Relaxed structures: amorphous SiO2/HfO2 with an oxide layer of 75% Ra and 25% Nd

Each slab has the added oxide between SiO2 below and HfO2 above. Learned potentials melted, quenched and relaxed it. DFT then relaxed only its middle, for up to 12 steps.

A slab (Hf24Nd2O105Ra6Si24), relaxed in r2SCAN:
161
Lattice="10.5 0 0 0 10.5 0 0 0 30" pbc="T T F"
O 7.549 8.555 5.309
O 10.416 8.448 5.445
O 9.002 6.321 5.49
O 5.518 10.246 5.653
O 6.22 2.295 5.84
Si 8.935 7.883 5.85
O 3.552 1.296 5.95
O 8.865 1.651 6.033
O 2.024 6.709 6.102
O 2.268 9.375 6.062
O 0.997 1.225 6.179
O 0.493 4.634 6.248
Si 5.123 1.172 6.33
O 8.237 4.099 6.3
Si 1.264 8.144 6.349
Si 6.49 9.203 6.388
Si 9.44 5.14 6.518
Si 2.34 0.419 6.584
Si 7.66 2.62 6.552
Si 10.136 1.412 7.003
Si 1.809 5.321 6.969
O 5.609 8.139 7.243
O 3.163 4.462 7.271
O 7.305 10.165 7.436
O 8.773 8.165 7.458
O 9.89 0.076 7.882
O 0.75 8.021 7.898
O 5.156 1.197 7.968
O 10.246 2.674 8.032
O 9.471 5.821 7.996
O 2.434 0.303 8.194
O 7.465 2.416 8.156
Si 8.641 9.618 8.16
O 1.423 5.681 8.522
O 5.323 3.706 8.668
Si 4.047 4.688 8.663
O 4.529 6.225 8.674
Si 0.167 6.698 8.694
Si 5.025 7.752 8.719
Si 6.013 2.256 8.865
O 3.753 8.69 9.135
Si 2.769 9.913 9.5
Si 10.087 2.47 9.725
O 8.527 9.321 9.707
O 6.152 8.072 9.902
O 3.268 4.307 10.008
O 10.189 7.124 10.139
O 8.857 1.475 10.239
O 0.98 1.788 10.191
O 1.535 9.22 10.319
O 6.204 1.781 10.358
O 9.917 3.853 10.544
O 3.29 0.525 10.597
Si 7.361 8.821 10.669
Si 7.519 1.287 11.155
Si 2.073 1.404 11.317
O 7.065 10.185 11.52
Si 2.965 4.273 11.614
Si 9.667 7.266 11.64
O 8.095 7.806 11.715
O 1.47 4.954 11.782
O 2.743 2.672 12.007
Si 10.439 4.385 12.043
Si 1.476 9.241 11.96
O 9.621 5.82 12.291
O 1.387 0.341 12.371
O 0.041 8.462 12.367
O 7.613 2.055 12.502
O 3.986 4.981 12.571
O 2.704 8.604 12.731
O 10.317 3.508 13.322
Ra 6.544 5.913 13.58
Nd 4.574 9.931 13.709
O 5.446 1.471 14.041
Si 6.972 2.053 14.056
Nd 8.469 9.334 14.146
Ra 2.037 6.257 14.311
O 6.985 3.588 14.495
O 6.212 8.734 14.623
O 8.835 7.198 14.704
O 7.95 1.024 14.835
O 4.595 6.237 15.31
O 3.773 9.481 15.666
Ra 9.272 3.609 16.027
O 9.476 9.352 16.124
Ra 4.532 3.43 16.153
O 0.477 6.23 16.433
Hf 4.569 7.817 16.409
Hf 9.352 7.382 16.643
O 2.122 2.408 16.836
O 7.023 2.649 17.086
O 7.84 6.092 17.086
O 2.817 7.405 17.11
Ra 1.53 10.159 17.138
Ra 7.027 10.448 17.343
Hf 1.586 6.376 18.332
O 5.45 7.898 18.262
O 5.045 1.562 18.437
O 10.477 1.591 18.357
O 0.278 7.955 18.38
Hf 1.494 3.022 18.534
O 0.243 4.708 18.516
O 2.833 4.652 18.483
O 5.518 4.826 18.543
O 8.205 8.256 18.548
Hf 6.607 2.934 18.928
Hf 6.991 6.402 18.854
O 7.97 4.376 19.257
O 3.167 9.861 19.441
O 7.778 1.403 19.591
O 3.026 6.757 19.865
O 2.662 2.4 19.985
Hf 4.168 4.919 20.028
Hf 9.597 8.13 20.013
Hf 4.326 8.335 20.043
Hf 4.129 1.069 20.085
Hf 9.622 1.282 20.102
Hf 9.601 4.888 20.187
O 8.322 6.546 20.374
O 0.35 6.511 20.541
O 10.37 9.972 20.51
O 5.282 3.089 20.608
O 10.499 3.051 20.611
O 5.503 6.493 20.561
O 5.46 9.96 20.639
O 4.241 1.263 22.248
O 9.492 1.262 22.24
O 9.488 4.77 22.24
O 4.237 8.264 22.25
O 9.489 8.262 22.24
O 4.236 4.767 22.25
O 1.518 1.259 22.439
O 6.766 1.261 22.441
O 1.516 4.758 22.442
O 6.763 4.763 22.445
O 1.516 8.258 22.444
O 6.765 8.261 22.445
Hf 0.406 3.008 22.724
Hf 5.653 3.011 22.734
Hf 0.402 6.509 22.727
Hf 5.651 6.512 22.735
Hf 0.406 10.007 22.725
Hf 5.654 10.012 22.733
Hf 2.988 1.257 23.831
Hf 8.242 1.26 23.826
Hf 2.986 4.757 23.834
Hf 8.241 4.762 23.828
Hf 2.988 8.257 23.834
Hf 8.242 8.26 23.829
O 4.284 3.011 24.205
O 9.536 3.013 24.194
O 4.281 6.512 24.208
O 9.534 6.514 24.201
O 4.284 10.01 24.205
O 9.536 10.01 24.196
O 1.841 3.006 24.255
O 7.096 3.01 24.255
O 1.84 6.506 24.257
O 7.094 6.511 24.258
O 1.841 10.009 24.256
O 7.095 10.013 24.256

A slab (Hf24Nd2O105Ra6Si24), relaxed in r2SCAN:
161
Lattice="10.5 0 0 0 10.5 0 0 0 30" pbc="T T F"
O 5.884 4.93 5.301
O 6.747 2.186 5.388
O 7.482 9.965 5.454
O 4.007 6.961 5.586
O 6.456 7.503 5.599
O 4.28 2.982 5.75
O 2.08 8.963 5.794
O 2.395 1.121 5.87
O 1.597 6.34 5.923
Si 5.82 3.424 5.957
O 1.711 3.65 5.954
Si 5.43 6.338 6.029
Si 7.099 0.85 6.254
Si 2.645 7.499 6.275
O 8.898 7.745 6.312
Si 7.484 8.54 6.265
Si 2.865 2.581 6.39
O 9.919 5.189 6.373
Si 1.023 4.974 6.565
Si 1.762 10.338 6.624
O 0.201 0.15 6.954
O 5.765 0.5 7.154
Si 9.241 6.435 7.202
O 8.332 1.097 7.274
O 6.34 3.605 7.498
O 5.428 6.012 7.644
O 7.07 8.876 7.814
O 7.943 5.783 7.894
O 2.886 7.628 7.88
O 3.097 2.569 7.99
Si 9.657 0.679 8.084
O 2.472 10.2 8.068
O 1.308 4.886 8.167
Si 6.574 5.019 8.281
O 10.321 6.966 8.324
Si 6.027 9.979 8.404
Si 3.154 8.936 8.802
O 10.076 2.051 8.879
O 4.735 9.194 8.932
Si 0.507 5.727 9.293
O 9.548 10.243 9.396
Si 3.056 2.729 9.579
O 6.636 0.078 9.764
O 6.31 4.9 9.837
O 10 4.577 9.892
Si 9.706 3.001 10.101
O 2.456 8.829 10.24
O 4.397 2.404 10.376
O 1.822 3.123 10.384
O 8.099 3.077 10.399
O 1.38 6.22 10.524
Si 9.75 0.316 10.939
Si 7.161 4.233 11.04
O 10.214 1.897 11.24
Si 6.832 10.456 11.368
O 0.254 9.784 11.599
O 8.331 0.406 11.652
O 7.985 5.403 11.745
Si 1.797 9.22 11.693
Si 4.995 2.369 11.964
O 6.109 3.558 12.048
O 5.755 0.933 12.064
Si 1.448 6.197 12.19
O 6.719 9.063 12.192
O 2.625 10.338 12.43
O 1.556 7.807 12.496
O 10.461 5.622 12.679
O 2.524 5.28 12.892
Si 8.896 5.936 12.968
O 8.811 7.559 13.087
O 4.035 2.518 13.196
Ra 1.482 2.635 13.154
Si 7.636 8.657 13.55
O 8.521 9.807 14.227
O 8.346 5.249 14.307
Ra 4.36 9.76 14.269
O 6.56 7.929 14.485
Ra 4.244 4.688 15.126
O 2.12 8.236 15.099
Nd 10.389 8.57 15.086
O 1.915 3.084 15.843
O 0.708 0.133 15.975
O 0.159 6.101 16.094
Hf 8.671 5.679 16.222
O 4.644 7.318 16.157
O 6.229 9.978 16.342
O 8.598 7.793 16.459
Hf 6.526 7.913 16.625
Ra 8.692 1.203 16.706
O 9.328 3.922 16.784
Hf 2.799 7.642 16.756
O 4.058 1.496 16.917
Hf 1.984 1.298 16.96
Hf 0.84 4.349 17.015
O 2.642 5.633 17.195
O 6.877 5.844 17.18
O 3.374 9.493 17.487
Hf 5.175 0.135 17.872
O 0.547 2.316 17.975
O 1.623 7.831 18.515
O 6.171 8.565 18.528
O 6.621 1.369 18.65
O 2.143 0.814 18.935
O 1.043 4.73 18.936
O 9.265 0.369 19.409
Hf 2.596 6.029 19.418
O 4.227 4.949 19.529
Hf 2.58 9.369 19.496
Nd 6.631 5.017 19.587
O 8.895 5.587 19.71
O 4.424 10.217 19.843
Hf 0.429 1.408 20.001
O 3.705 7.706 20.067
Ra 9.378 8.195 20.172
Hf 7.693 1.362 20.344
O 9.299 2.76 20.315
Hf 5.543 8.491 20.448
Ra 3.971 2.46 20.473
Hf 10.326 4.568 20.531
O 1.328 2.991 20.95
O 6.65 3.022 20.897
O 1.234 6.247 20.933
O 6.605 6.833 20.881
O 1.22 10.067 20.854
O 6.903 10.032 20.963
O 0 1.311 22.589
O 5.252 1.308 22.591
O 5.247 4.798 22.593
O 10.497 4.798 22.599
O 5.25 8.298 22.586
O 10.499 8.297 22.588
O 2.525 1.301 22.78
O 7.775 1.304 22.787
O 2.521 4.797 22.793
O 7.772 4.801 22.796
O 2.521 8.295 22.777
O 7.772 8.302 22.784
Hf 1.405 3.048 23.079
Hf 6.657 3.052 23.081
Hf 1.405 6.545 23.078
Hf 6.657 6.55 23.075
Hf 1.409 10.048 23.066
Hf 6.66 10.053 23.074
Hf 3.991 1.298 24.17
Hf 9.244 1.302 24.174
Hf 3.992 4.796 24.176
Hf 9.241 4.8 24.182
Hf 3.99 8.295 24.166
Hf 9.241 8.301 24.171
O 5.281 6.549 24.542
O 0.031 6.553 24.55
O 5.28 10.049 24.538
O 0.033 10.053 24.533
O 0.033 3.048 24.553
O 2.841 3.044 24.605
O 5.281 3.05 24.55
O 8.093 3.05 24.61
O 2.842 6.551 24.602
O 8.091 6.556 24.604
O 2.842 10.046 24.591
O 8.094 10.051 24.602

A slab (Hf24Nd2O105Ra6Si24), relaxed in r2SCAN:
161
Lattice="10.5 0 0 0 10.5 0 0 0 30" pbc="T T F"
O 0.84 8.941 5.241
O 9.098 7.178 5.484
O 3.725 9.862 5.505
O 5.346 7.885 5.56
O 8.989 4.465 5.746
O 6.382 10.398 5.695
O 1.665 0.791 5.808
O 8.192 1.866 5.901
O 4.191 5.452 5.937
Si 2.143 9.735 5.946
O 2.261 3.598 5.973
O 6.791 5.821 5.961
Si 9.937 8.491 6.02
Si 5.168 9.394 6.128
O 8.937 9.77 6.11
Si 8.383 5.905 6.23
Si 7.77 0.373 6.409
Si 5.375 6.476 6.359
Si 1.586 2.216 6.57
Si 9.028 3.075 6.598
O 0.037 2.566 6.776
Si 2.922 4.879 6.764
O 1.899 6.135 7.003
O 2.336 8.826 7.307
O 10.449 7.977 7.475
Si 1.474 7.513 7.783
O 5.347 9.317 7.757
O 8.534 5.994 7.856
O 7.542 0.557 8.005
O 2.355 1.893 7.957
O 5.153 6.781 7.956
O 8.458 3.424 8.096
O 3.437 4.273 8.195
Si 5.214 8.133 8.871
Si 2.932 2.97 9.01
Si 8.52 4.809 8.966
O 1.957 7.266 9.307
O 9.495 0.503 9.571
Si 7.895 0.645 9.558
O 4.226 2.317 9.775
O 9.937 4.935 9.776
O 7.342 5.025 10.047
O 7.345 2.038 10.196
O 1.93 3.417 10.171
O 0.863 9.353 10.272
O 5.024 8.019 10.364
O 7.311 9.985 10.565
Si 1.519 7.971 10.714
Si 10.446 0.076 10.811
O 0.754 1.408 11.099
O 3.516 0.207 11.195
Si 4.046 1.72 11.281
Si 10.378 5.354 11.29
O 0.679 6.774 11.413
Ra 3.884 5.553 11.605
Si 7.534 5.15 11.682
Si 7.018 2.19 11.785
O 2.709 8.248 11.769
Si 1.374 2.706 11.899
O 9.532 9.842 11.957
O 5.441 1.96 12.065
O 0.702 4.235 12.082
O 8.999 5.725 12.054
Si 7.886 10.011 12.141
O 3.033 2.595 12.212
O 7.466 3.642 12.294
O 6.413 6.025 12.341
Si 3.166 9.708 12.464
O 7.814 1.082 12.604
O 7.339 9.035 13.233
O 1.807 10.185 13.223
O 0.892 2.186 13.429
O 4.437 9.63 13.358
O 4.703 4.449 13.816
Si 1.278 0.867 14.329
Hf 6.131 5.716 14.44
Ra 9.652 8.254 14.467
O 5.109 7.28 14.636
Nd 4.552 2.468 14.916
Hf 5.697 9.323 14.948
O 6.021 0.794 15.147
O 0.077 0.216 15.155
O 2.584 1.284 15.225
O 7.982 6.117 15.206
O 7.394 8.713 16.013
O 5.83 5.02 16.345
O 4.283 9.296 16.339
Ra 3.537 6.847 16.771
Ra 8.096 0.744 16.915
Hf 7.639 6.924 17.009
O 4.539 2.677 17.212
Nd 3.308 0.57 17.413
O 9.63 7.221 17.383
O 5.796 7.372 17.9
Ra 0.335 4.101 18.25
Hf 5.758 4.175 18.168
O 1.708 1.833 18.441
O 7.487 5.471 18.532
O 1.661 6.385 18.708
O 9.445 2.039 18.823
O 6.825 2.647 18.816
O 1.712 9.419 18.757
O 7.161 9.667 18.907
Hf 0.206 7.855 18.999
O 9.73 9.665 18.958
O 4.208 4.948 19.221
Hf 5.621 8.548 19.429
Hf 0.385 0.738 19.476
O 4.277 10.161 19.475
O 9.253 7.445 20.269
O 4 7.659 20.336
Ra 4.026 2.367 20.433
Hf 8.123 2.444 20.422
O 9.279 4.247 20.395
Hf 2.757 5.934 20.386
Hf 8.049 5.729 20.515
Hf 2.758 9.293 20.53
Hf 8.296 9.621 20.541
O 1.812 4.311 20.883
O 1.46 7.717 20.921
O 6.792 7.827 20.909
O 1.752 0.556 20.977
O 6.898 0.738 21.013
O 9.453 0.771 20.961
O 6.733 4.194 20.994
O 2.8 2.456 22.634
O 8.048 2.467 22.625
O 2.802 5.962 22.632
O 8.052 5.953 22.625
O 2.798 9.459 22.633
O 8.046 9.455 22.625
O 0.274 2.461 22.82
O 5.522 2.461 22.82
O 0.277 5.961 22.825
O 5.525 5.959 22.818
O 0.272 9.46 22.819
O 5.521 9.461 22.821
Hf 1.391 0.71 23.116
Hf 6.638 0.71 23.108
Hf 1.394 4.21 23.116
Hf 6.645 4.21 23.111
Hf 1.393 7.711 23.118
Hf 6.641 7.71 23.108
Hf 4.059 2.458 24.216
Hf 9.306 2.459 24.209
Hf 4.062 5.958 24.214
Hf 9.306 5.957 24.212
Hf 4.056 9.458 24.216
Hf 9.305 9.458 24.209
O 2.765 0.708 24.587
O 5.208 0.71 24.64
O 8.015 0.711 24.574
O 10.455 0.709 24.638
O 2.77 4.211 24.586
O 5.212 4.209 24.638
O 8.018 4.212 24.587
O 10.459 4.208 24.64
O 2.768 7.711 24.589
O 5.21 7.708 24.637
O 8.016 7.707 24.577
O 10.457 7.711 24.641

A slab (Hf24Nd2O105Ra6Si24), relaxed in r2SCAN:
161
Lattice="10.5 0 0 0 10.5 0 0 0 30" pbc="T T F"
O 9.739 0.756 5.261
O 1.187 9.284 5.391
O 9.006 8.667 5.589
O 8.738 3.546 5.688
O 8.251 6.157 5.673
Si 10.173 9.781 5.847
O 2.245 6.961 6.048
O 3.973 8.956 5.99
O 6.047 0.08 6.106
Si 9.345 2.083 6.172
O 5.645 2.652 6.198
O 3.972 4.904 6.197
O 6.487 8.022 6.259
Si 2.411 8.58 6.263
Si 8.047 7.609 6.386
Si 8.325 4.835 6.61
O 3.032 2.526 6.715
Si 5.438 9.182 6.665
O 0.265 2.458 6.838
Si 4.377 3.445 6.829
Si 6.451 1.424 6.91
O 8.058 1.578 7.032
Si 2.793 5.747 6.976
O 1.712 4.614 7.448
Si 1.647 2.975 7.47
O 6.914 4.845 7.456
O 10.213 9.863 7.468
O 9.506 5.06 7.722
O 2.159 9.079 7.799
O 8.411 7.379 7.995
O 3.34 6.514 8.289
O 5.422 9.258 8.309
O 5.941 1.275 8.443
O 4.755 3.789 8.389
O 0.404 7.352 8.392
Si 0.667 8.96 8.412
Si 9.608 6.411 8.62
Si 6.05 4.673 8.837
O 1.731 2.239 8.899
Si 5.484 10.485 9.316
O 5.539 6.066 9.454
Si 3.953 6.375 9.752
O 0.923 9.563 9.914
O 4.054 0.315 9.99
O 10.122 1.259 10.211
O 6.733 3.929 10.157
O 9.3 6.395 10.227
Si 0.995 2.191 10.319
O 4.002 7.876 10.418
O 6.521 9.98 10.449
O 9.134 9.096 10.536
O 3.054 5.419 10.629
Si 10.255 10.246 10.851
O 0.455 3.522 10.991
O 2.079 1.477 11.342
Si 9.12 7.645 11.32
Si 3.373 0.533 11.423
Si 6.625 4.075 11.804
Si 3.936 8.293 11.948
Si 6.754 9.27 11.878
O 7.643 7.898 12.019
Nd 1.27 5.432 12.067
O 2.92 9.578 12.103
O 5.306 4.937 12.188
O 10.307 0.071 12.413
O 4.493 1.106 12.425
O 8.01 4.571 12.438
O 10.238 7.361 12.437
O 6.603 2.54 12.539
O 5.352 8.776 12.529
Nd 9.349 2.599 12.712
O 7.125 0.051 12.827
O 3.466 7.061 12.877
Si 5.936 1.176 13.168
Si 4.251 5.592 13.261
O 2.949 4.716 13.526
O 0.094 4.234 13.593
Ra 1.049 9.263 14.26
O 5.24 5.982 14.508
O 5.649 0.876 14.721
Ra 8.853 5.687 14.789
O 9.396 2.276 14.986
O 0.851 6.942 15.319
O 4.194 3.224 15.491
Ra 1.624 3.405 15.53
O 6.857 3.204 15.849
Hf 5.211 4.833 16.145
Hf 5.259 1.881 16.437
Hf 8.372 2.04 16.628
Ra 6.134 8.634 16.588
O 2.774 8.717 16.594
O 3.441 5.571 16.818
O 9.61 0.288 16.969
Hf 1.829 6.818 16.955
O 6.652 5.849 17.134
O 6.835 0.863 17.309
O 3.628 0.966 17.329
O 0.605 5.219 17.435
O 5.396 3.519 17.954
O 8.539 3.453 18.125
Hf 2.863 9.89 18.151
O 0.776 8.178 18.31
O 8.119 8.638 18.531
Hf 9.839 9.738 18.566
O 4.644 9.262 18.789
Hf 6.891 4.67 18.919
O 1.054 2.882 18.966
Hf 10.183 4.487 19.065
O 1.263 0.132 19.232
O 3.036 6.883 19.219
Ra 3.343 4.275 19.327
O 8.586 5.771 19.515
O 6.021 6.46 19.72
O 9.264 0.694 19.843
Ra 6.63 1.068 20.107
O 0.902 5.637 20.154
Hf 1.214 7.524 20.226
Hf 7.904 7.548 20.178
Hf 4.567 7.825 20.183
Hf 0.378 1.673 20.345
O 6.301 3.746 20.596
O 9.805 8.443 20.629
O 9.811 3.354 20.784
O 2.772 8.788 20.796
O 6.348 8.802 20.795
O 0.997 2.218 22.377
O 4.522 2.218 22.379
O 8.01 2.216 22.383
O 1.012 7.468 22.375
O 4.532 7.47 22.372
O 8.022 7.467 22.378
O 1.014 4.744 22.575
O 4.52 4.745 22.576
O 8.016 4.746 22.581
O 1.013 9.996 22.568
O 4.517 9.997 22.566
O 8.016 9.997 22.575
Hf 2.765 3.637 22.86
Hf 6.268 3.632 22.869
Hf 9.762 3.631 22.866
Hf 2.766 8.887 22.852
Hf 6.268 8.883 22.856
Hf 9.764 8.882 22.859
Hf 1.009 0.969 23.96
Hf 4.514 0.968 23.961
Hf 8.012 0.969 23.968
Hf 1.018 6.221 23.961
Hf 4.523 6.223 23.96
Hf 8.02 6.223 23.967
O 2.756 2.268 24.327
O 6.262 2.265 24.345
O 9.755 2.266 24.343
O 2.773 7.521 24.324
O 6.273 7.519 24.336
O 9.769 7.518 24.338
O 2.769 5.081 24.384
O 6.267 5.077 24.392
O 9.771 5.075 24.39
O 2.763 10.328 24.378
O 6.259 10.322 24.384
O 9.765 10.323 24.386

A slab (Hf24Nd2O105Ra6Si24), relaxed in r2SCAN:
161
Lattice="10.5 0 0 0 10.5 0 0 0 30" pbc="T T F"
O 0.157 7.94 5.437
O 8.508 2.124 5.469
O 2.84 7.321 5.519
O 8 7.351 5.48
O 0.565 1.267 5.624
O 2.162 9.77 5.634
O 5.884 2.443 5.709
O 5.411 6.386 5.684
O 3.276 1.653 5.84
O 7.429 4.682 5.838
O 9.048 9.944 5.835
Si 1.643 8.293 6.017
Si 9.534 1 6.102
Si 7.337 3.072 6.143
Si 9.2 8.319 6.086
Si 1.981 0.748 6.249
Si 6.974 6.236 6.156
Si 3.934 6.487 6.379
O 3.195 5.057 6.604
Si 4.66 1.943 6.659
O 4.979 0.571 7.474
O 1.437 8.235 7.614
O 9.583 1.3 7.706
O 4.41 3.12 7.748
O 9.196 7.953 7.689
O 7.467 2.858 7.751
O 7.012 6.582 7.757
O 4.149 7.168 7.82
O 1.915 0.639 7.895
Si 3.121 4.091 7.892
O 1.792 3.168 8.024
O 7.395 0.229 8.321
Si 8.22 1.629 8.509
Si 5.835 0.018 8.727
Si 8.152 7.243 8.717
Si 1.863 1.843 8.986
O 5.351 9.044 9.056
Si 1.327 7.838 9.167
Si 4.252 7.887 9.231
O 3.391 4.929 9.254
O 1.021 6.241 9.263
O 8.938 6.019 9.496
O 3.255 2.087 9.76
O 2.772 8.285 9.76
O 5.588 0.891 10.047
O 7.941 8.289 9.959
O 8.212 1.915 10.108
O 0.143 8.517 10.067
O 0.781 1.673 10.182
Si 10.359 5.564 10.17
O 10.366 3.963 10.271
O 4.897 6.899 10.315
O 5.786 4.537 10.423
Si 4.385 5.307 10.489
Si 4.254 1.403 10.795
Si 9.26 8.681 10.889
Si 0.4 2.821 11.315
O 9.188 10.235 11.253
O 3.334 0.193 11.371
Si 8.56 1.146 11.513
O 0.112 6.015 11.713
O 3.672 5.333 11.912
O 4.803 2.319 11.973
Nd 6.889 3.651 12.055
O 9.577 2.231 12.164
O 9.1 7.929 12.319
O 1.432 3.196 12.443
O 7.284 1.131 12.53
O 8.171 5.501 12.659
Si 9.487 6.39 12.825
Ra 6.029 7.195 12.882
Si 3.535 10.287 12.912
O 5.14 9.963 12.994
O 2.619 9.023 13.326
Nd 3.575 3.56 13.358
Si 6.429 0.219 13.698
O 5.72 4.5 13.717
O 3.064 0.933 13.998
O 7.337 9.539 14.228
O 10.017 6.297 14.352
O 5.881 1.24 14.832
Hf 1.759 9.841 14.978
O 3.658 3.166 15.647
Ra 0.604 3.556 15.603
O 0.353 8.681 15.698
O 0.809 0.883 15.847
O 3.345 9.815 16.096
Hf 4.085 1.302 16.189
Ra 6.517 3.894 16.209
Hf 9.908 7.055 16.255
O 7.964 6.376 16.58
Ra 7.775 10.375 16.736
O 0.77 5.985 17.032
O 8.462 2.579 17.38
Ra 3.51 7.295 17.422
O 5.593 1.235 17.509
O 2.848 1.677 17.799
Hf 1.001 0.64 17.853
O 6.152 8.362 18.005
O 0.575 2.729 18.092
O 9.203 8.018 18.289
O 1.858 9.285 18.264
Hf 7.586 6.691 18.504
O 5.702 3.527 18.733
O 9.719 0.344 18.788
O 8.662 5.013 19.032
Hf 9.09 3.022 19.153
O 3.025 4.756 19.239
O 5.739 6.161 19.168
Hf 5.79 1.593 19.485
Hf 2.179 2.815 19.48
O 7.13 10.437 19.654
Ra 0.596 5.912 19.825
O 4.425 10.49 19.767
O 1.66 0.878 19.89
Hf 5.764 8.92 19.859
Hf 9.184 9.323 19.926
Hf 4.872 4.631 20.02
Hf 2.523 9.636 20.081
O 7.511 2.509 20.368
O 3.891 8.044 20.386
O 7.586 7.954 20.408
O 4.091 2.64 20.478
O 0.414 3.16 20.461
O 0.483 8.51 20.494
O 2.225 4.163 22.114
O 5.723 4.17 22.111
O 9.224 4.164 22.109
O 2.226 9.411 22.113
O 5.724 9.419 22.109
O 9.221 9.415 22.11
O 2.223 1.634 22.305
O 5.723 1.642 22.303
O 9.224 1.637 22.305
O 2.223 6.884 22.307
O 5.723 6.892 22.31
O 9.224 6.887 22.3
Hf 0.475 2.751 22.595
Hf 3.973 2.754 22.595
Hf 7.474 2.755 22.592
Hf 0.474 8 22.592
Hf 3.972 8.003 22.597
Hf 7.474 8.005 22.593
Hf 2.223 0.165 23.697
Hf 5.723 0.168 23.694
Hf 9.222 0.166 23.695
Hf 2.223 5.415 23.698
Hf 5.723 5.418 23.698
Hf 9.223 5.417 23.692
O 0.473 1.312 24.124
O 3.973 1.314 24.121
O 7.472 1.316 24.119
O 0.473 4.121 24.066
O 3.974 4.122 24.07
O 7.474 4.123 24.066
O 0.47 6.563 24.121
O 3.971 6.564 24.125
O 7.476 6.565 24.12
O 0.472 9.371 24.064
O 3.975 9.372 24.07
O 7.474 9.373 24.068

A slab (Hf24Nd2O105Ra6Si24), relaxed in r2SCAN:
161
Lattice="10.5 0 0 0 10.5 0 0 0 30" pbc="T T F"
O 2.934 7.616 5.129
O 2.021 5.082 5.282
O 2.283 10.496 5.497
O 10.009 3.853 5.648
O 4.697 5.555 5.687
Si 3.159 6.142 5.813
O 1.854 2.555 5.902
O 7.084 4.106 5.903
Si 2.674 8.983 6.011
Si 1.091 3.98 6.081
O 6.705 0.15 6.261
Si 2.622 1.268 6.481
O 4.266 1.364 6.469
Si 8.585 3.684 6.494
O 9.384 10.019 6.458
Si 6.032 5.204 6.577
O 4.204 9.258 6.588
O 8.49 2.088 6.838
O 6.965 6.523 6.83
O 1.292 8.655 6.842
Si 5.177 0.056 6.868
Si 8.154 0.487 6.989
O 9.471 7.399 7.061
Si 10.236 8.835 7.254
O 2.877 6.383 7.4
O 1.141 4.42 7.647
O 8.774 4.814 7.675
Si 8.352 6.4 7.693
O 2.164 1.002 8.041
O 5.543 4.683 8.051
O 5.476 10.496 8.431
Si 2.068 5.465 8.463
O 8.065 0.122 8.567
O 10.206 9.215 8.834
O 1.226 6.677 9.202
O 8.09 7.01 9.152
O 5.971 2.534 9.427
Si 2.522 0.318 9.51
Si 5.999 4.154 9.558
O 2.795 4.65 9.626
O 2.542 9.151 9.563
Si 9.224 10.264 9.593
Si 5.466 1.007 9.716
O 9.847 1.204 9.902
O 3.885 1.001 10.046
O 7.399 4.771 10.147
Si 1.944 7.746 10.182
Si 7.876 6.296 10.575
O 1.62 0.652 10.787
O 4.99 4.693 10.756
O 3.282 6.951 10.778
O 8.695 9.577 10.947
Si 3.468 5.309 10.956
O 6.165 0.447 11.064
Si 0.321 1.561 11.164
O 0.459 3.069 11.443
O 9.268 6.415 11.402
O 6.698 7.037 11.388
O 0.96 8.011 11.451
O 6.921 2.665 12.361
O 3.052 4.838 12.412
Si 10.285 7.258 12.378
O 10.212 0.668 12.456
Si 6.49 1.136 12.54
Si 9.065 10.015 12.468
Ra 3.581 9.258 12.915
Si 6.418 7.244 12.991
O 9.583 8.596 13.126
O 7.792 0.268 13.175
Nd 5.224 3.983 13.326
Ra 9.413 3.539 13.444
O 0.419 6.239 13.425
O 6.096 8.724 13.432
O 5.202 1.123 13.547
O 5.147 6.354 13.476
O 7.689 6.46 13.686
O 1.426 3.365 14.288
Hf 2.068 5.149 14.334
O 2.726 7.221 14.61
O 6.83 4.231 15.001
O 3.89 4.576 15.13
Si 7.503 5.715 15.137
O 9.017 5.556 15.628
Hf 4.452 6.984 15.554
Ra 2.877 1.796 15.662
O 0.885 0.168 15.856
Ra 6.579 10.366 15.868
O 6.473 6.521 16.074
Ra 0.363 7.954 16.147
O 4.577 8.806 16.148
O 9.731 2.753 16.211
O 1.234 5.276 16.402
Hf 10.041 0.952 16.989
O 9.006 9.673 17.144
Hf 9.813 4.525 17.179
O 3.966 6.164 17.337
O 5.287 1.779 17.409
Nd 5.662 4.394 17.376
O 3.423 3.62 18.135
O 8.227 1.286 18.202
Hf 2.295 5.32 18.161
O 9.567 6.315 18.188
O 8.139 4.057 18.339
O 0.682 3.935 18.631
O 1.756 7.227 18.611
O 2.988 0.34 18.749
O 0.193 0.641 18.832
O 6.255 5.969 18.89
Hf 4.147 1.976 18.973
Ra 4.797 8.135 19.066
Hf 8.808 9.864 19.176
O 7.768 8.227 19.352
Hf 8.068 6.227 19.48
Hf 7.709 2.537 19.637
O 5.762 3.316 19.687
Hf 1.607 0.04 20.141
O 0.005 8.975 20.11
O 7.305 0.299 20.28
O 2.181 5.343 20.381
Hf 1.002 7.227 20.438
Hf 0.576 3.743 20.595
O 1.932 2.093 20.705
O 9.423 2.41 20.756
O 2.704 8.764 20.759
O 4.482 1.39 20.863
O 10.076 5.645 20.855
O 7.721 4.747 20.967
Hf 5.877 4.26 21.633
O 4.847 5.981 21.721
Hf 5.927 0.286 21.783
O 6.852 2.374 21.955
O 7.499 7.273 22.047
O 1.887 0.069 22.29
O 5.414 8.76 22.291
O 9.898 0.044 22.413
O 1.522 3.924 22.415
O 1.741 7.184 22.43
Hf 3.098 1.932 22.552
Hf 8.704 1.789 22.704
O 4.146 3.751 22.704
Hf 3.041 5.545 22.729
Hf 8.737 5.612 22.669
O 9.783 7.402 22.668
Hf 3.329 8.969 22.738
O 9.392 3.708 22.909
O 4.325 0.393 22.976
O 7.397 0.205 23.073
Hf 8.4 8.912 23.075
O 6.828 5.125 23.449
Hf 5.954 6.989 23.528
O 3.959 7.135 23.79
Hf 0.705 0.142 24.003
Hf 0.529 3.757 24.109
Hf 0.644 7.295 24.128
O 1.917 1.974 24.215
O 9.913 1.792 24.397
O 1.91 5.399 24.438
O 9.934 5.583 24.45
O 1.998 9.02 24.369
O 7.23 8.115 24.48
O 9.971 9.052 24.553
